Relaxed structures: Fm-3m CdF2(111) on P42/mnm ZnF2(100)

5 cells of CdF2(111) on 4 of ZnF2(100), with [1-21] along [001]; the film is strained by −1.5% and −4.9% in the plane and +4.7% along its normal. The learned potential PET-MAD placed the film on the substrate, for up to three pairs of terminations. DFT then relaxed up to 6 Å on each side of the interface, with the rest of the substrate held and the rest of the film rigid, and the same atoms of each slab alone.

The interface (30 Cd, 124 F and 32 Zn atoms), relaxed in r2SCAN+rVV10:
186
Lattice="-6.264 0 0 -3.132 -9.3659 0 0 0 51.2" pbc="T T F"
F -6.267 -7.641 6.88
F -3.135 -7.641 6.88
F -6.267 -2.958 6.88
F -3.135 -2.958 6.88
Zn -7.832 -7.06 7.853
Zn -4.7 -7.06 7.853
Zn -4.7 -2.377 7.853
Zn -1.568 -2.377 7.853
F -6.265 -5.996 8.729
F -3.133 -5.996 8.729
F -6.265 -1.313 8.729
F -3.133 -1.313 8.729
F -7.829 -8.393 9.343
F -4.697 -8.393 9.343
F -4.697 -3.709 9.343
F -1.565 -3.709 9.343
Zn -6.263 -9.36 10.228
Zn -3.131 -9.36 10.228
Zn -6.263 -4.677 10.228
Zn -3.131 -4.677 10.228
F -7.829 -5.619 11.132
F -4.696 -5.619 11.132
F -4.696 -0.935 11.132
F -1.564 -0.935 11.132
F -6.264 -7.956 11.666
F -3.132 -7.956 11.666
F -6.264 -3.273 11.666
F -3.132 -3.273 11.666
Zn -7.83 -7.024 12.573
Zn -4.698 -7.024 12.573
Zn -4.698 -2.341 12.573
Zn -1.566 -2.341 12.573
F -6.264 -6.101 13.496
F -3.132 -6.101 13.496
F -6.264 -1.418 13.496
F -3.132 -1.418 13.496
F -7.83 -8.443 13.991
F -4.698 -8.443 13.991
F -4.698 -3.76 13.991
F -1.566 -3.76 13.991
Zn -6.264 -4.683 14.914
Zn -3.132 -4.683 14.914
Zn -3.132 0 14.914
Zn 0 0 14.914
F -7.83 -5.606 15.838
F -4.698 -5.606 15.838
F -4.698 -0.923 15.838
F -1.566 -0.923 15.838
F -6.264 -7.948 16.332
F -3.132 -7.948 16.332
F -6.264 -3.265 16.332
F -3.132 -3.265 16.332
Zn -7.83 -7.024 17.256
Zn -4.698 -7.024 17.256
Zn -4.698 -2.341 17.256
Zn -1.566 -2.341 17.256
F -6.264 -6.101 18.179
F -3.132 -6.101 18.179
F -6.264 -1.418 18.179
F -3.132 -1.418 18.179
F -7.83 -8.443 18.674
F -4.698 -8.443 18.674
F -4.698 -3.76 18.674
F -1.566 -3.76 18.674
Zn -6.264 -4.683 19.597
Zn -3.132 -4.683 19.597
Zn -3.132 0 19.597
Zn 0 0 19.597
F -7.824 -5.611 20.513
F -4.703 -5.613 20.505
F -4.696 -0.92 20.515
F -1.571 -0.923 20.511
F -6.261 -7.972 21.043
F -3.137 -7.957 21.024
F -3.13 -3.283 21.043
F -6.264 -3.238 20.98
Zn -7.817 -7.022 21.942
Zn -4.703 -7.024 21.939
Zn -4.714 -2.328 21.931
Zn -1.557 -2.34 21.924
F -3.129 -6.07 22.786
F -6.279 -1.378 22.837
F -3.132 -1.406 22.843
F -6.251 -6.101 22.866
F -4.755 -3.764 23.308
F -7.889 -8.435 23.363
F -4.688 -8.416 23.414
F -1.467 -3.701 23.379
Zn -3.111 -4.634 24.136
Zn -3.168 -0.011 24.244
Zn -0.034 0.001 24.292
Zn -6.205 -4.687 24.362
F -7.835 -5.591 25.083
F -4.746 -1.006 25.15
F -4.597 -5.609 25.21
F -1.614 -0.888 25.308
F -3.247 -3.324 25.572
F -6.418 -8.067 25.701
F -2.995 -8.293 26.074
F -6.138 -3.449 26.073
Cd -1.714 -2.553 26.932
Cd -7.902 -6.593 27.024
Cd -4.405 -4.482 27.215
Cd -4.938 -8.069 27.287
Cd -5.038 -0.683 27.274
F -5.936 -6.004 27.633
F -2.166 -4.514 27.756
F -3.805 -2.341 27.944
F -0.883 -0.735 27.907
F -3.548 -6.609 28.099
F -7.051 -8.411 28.155
F -4.859 -4.407 29.481
F -4.851 -8.273 29.64
F -1.62 -2.64 29.575
F -4.966 -0.794 29.633
F -7.875 -6.351 29.731
Cd -3.761 -6.355 30.405
Cd -3.778 -2.617 30.389
Cd -6.941 -8.228 30.494
Cd -6.923 -4.498 30.458
Cd -0.713 -0.774 30.507
F -2.78 -8.248 31.299
F -5.809 -6.332 31.292
F -2.799 -4.467 31.263
F -5.872 -2.659 31.308
F -2.814 -0.768 31.275
F -6.885 -8.235 32.856
F -3.753 -6.362 32.856
F -6.885 -4.489 32.856
F -3.753 -2.616 32.856
F -0.621 -0.743 32.856
Cd -8.987 -8.236 33.692
Cd -5.855 -6.363 33.692
Cd -2.723 -4.489 33.692
Cd -5.855 -2.616 33.692
Cd -2.723 -0.743 33.692
F -4.824 -8.236 34.529
F -7.956 -6.362 34.529
F -4.824 -4.489 34.529
F -1.692 -2.616 34.529
F -4.824 -0.743 34.529
F -8.973 -8.235 36.106
F -5.841 -6.362 36.106
F -2.709 -4.489 36.106
F -5.841 -2.616 36.106
F -2.709 -0.743 36.106
Cd -4.811 -8.236 36.943
Cd -7.943 -6.363 36.943
Cd -4.811 -4.489 36.943
Cd -1.679 -2.616 36.943
Cd -4.811 -0.743 36.943
F -6.912 -8.236 37.779
F -3.78 -6.362 37.779
F -6.912 -4.489 37.779
F -3.78 -2.616 37.779
F -0.648 -0.743 37.779
F -4.776 -8.236 39.344
F -7.908 -6.363 39.344
F -4.776 -4.49 39.344
F -1.644 -2.616 39.344
F -4.776 -0.743 39.344
Cd -6.876 -8.236 40.182
Cd -3.744 -6.363 40.182
Cd -6.876 -4.49 40.182
Cd -3.744 -2.616 40.182
Cd -0.612 -0.743 40.182
F -8.973 -8.235 41.008
F -5.841 -6.362 41.008
F -2.709 -4.489 41.008
F -5.841 -2.616 41.008
F -2.708 -0.743 41.008
F -6.839 -8.234 42.568
F -3.707 -6.361 42.568
F -6.839 -4.488 42.568
F -3.707 -2.615 42.568
F -0.575 -0.741 42.568
Cd -8.935 -8.236 43.423
Cd -5.803 -6.362 43.423
Cd -2.671 -4.489 43.423
Cd -5.803 -2.616 43.423
Cd -2.671 -0.743 43.423
F -4.76 -8.235 44.282
F -7.892 -6.362 44.282
F -4.76 -4.488 44.282
F -1.628 -2.615 44.282
F -4.76 -0.742 44.282

The strained slab of Fm-3m CdF2(111) alone (30 Cd and 60 F atoms), relaxed in r2SCAN+rVV10:
90
Lattice="-6.264 0 0 -3.132 -9.3659 0 0 0 32" pbc="T T F"
F -2.785 -8.222 7.043
F -5.914 -6.347 7.043
F -2.783 -4.474 7.043
F -5.916 -2.602 7.043
F -2.783 -0.728 7.043
Cd -4.87 -8.221 7.902
Cd -8.001 -6.348 7.9
Cd -4.869 -4.474 7.901
Cd -1.737 -2.601 7.902
Cd -4.869 -0.729 7.902
F -6.967 -8.221 8.738
F -3.835 -6.348 8.735
F -6.967 -4.475 8.736
F -3.834 -2.602 8.737
F -0.703 -0.728 8.737
F -4.832 -8.222 10.3
F -7.963 -6.348 10.3
F -4.832 -4.474 10.3
F -1.7 -2.602 10.3
F -4.832 -0.728 10.301
Cd -6.929 -8.221 11.14
Cd -3.798 -6.348 11.139
Cd -6.93 -4.474 11.139
Cd -3.797 -2.601 11.139
Cd -0.666 -0.729 11.139
F -2.764 -8.221 11.973
F -5.896 -6.347 11.973
F -2.764 -4.475 11.973
F -5.896 -2.602 11.973
F -2.764 -0.728 11.973
F -6.892 -8.22 13.536
F -3.76 -6.347 13.536
F -6.892 -4.474 13.536
F -3.76 -2.601 13.536
F -0.628 -0.728 13.536
Cd -8.994 -8.221 14.372
Cd -5.862 -6.348 14.372
Cd -2.73 -4.474 14.372
Cd -5.862 -2.601 14.372
Cd -2.73 -0.728 14.372
F -4.831 -8.221 15.209
F -7.963 -6.348 15.209
F -4.831 -4.474 15.209
F -1.699 -2.601 15.209
F -4.831 -0.728 15.209
F -8.98 -8.22 16.787
F -5.848 -6.347 16.787
F -2.716 -4.474 16.787
F -5.848 -2.601 16.787
F -2.716 -0.728 16.787
Cd -4.818 -8.221 17.623
Cd -7.95 -6.348 17.623
Cd -4.818 -4.474 17.623
Cd -1.686 -2.601 17.623
Cd -4.818 -0.728 17.623
F -6.919 -8.221 18.46
F -3.787 -6.348 18.46
F -6.919 -4.474 18.46
F -3.787 -2.601 18.46
F -0.655 -0.728 18.46
F -4.782 -8.221 20.025
F -7.914 -6.348 20.025
F -4.782 -4.475 20.025
F -1.65 -2.602 20.025
F -4.782 -0.728 20.025
Cd -6.883 -8.221 20.863
Cd -3.751 -6.348 20.863
Cd -6.883 -4.475 20.863
Cd -3.751 -2.602 20.863
Cd -0.619 -0.728 20.863
F -8.979 -8.22 21.688
F -5.847 -6.347 21.688
F -2.715 -4.474 21.688
F -5.847 -2.601 21.688
F -2.715 -0.728 21.688
F -6.845 -8.219 23.248
F -3.713 -6.346 23.248
F -6.845 -4.473 23.248
F -3.713 -2.6 23.248
F -0.581 -0.727 23.248
Cd -8.942 -8.221 24.104
Cd -5.81 -6.347 24.104
Cd -2.678 -4.474 24.104
Cd -5.81 -2.601 24.104
Cd -2.678 -0.728 24.104
F -4.767 -8.22 24.963
F -7.899 -6.347 24.963
F -4.767 -4.473 24.963
F -1.635 -2.6 24.963
F -4.767 -0.727 24.963
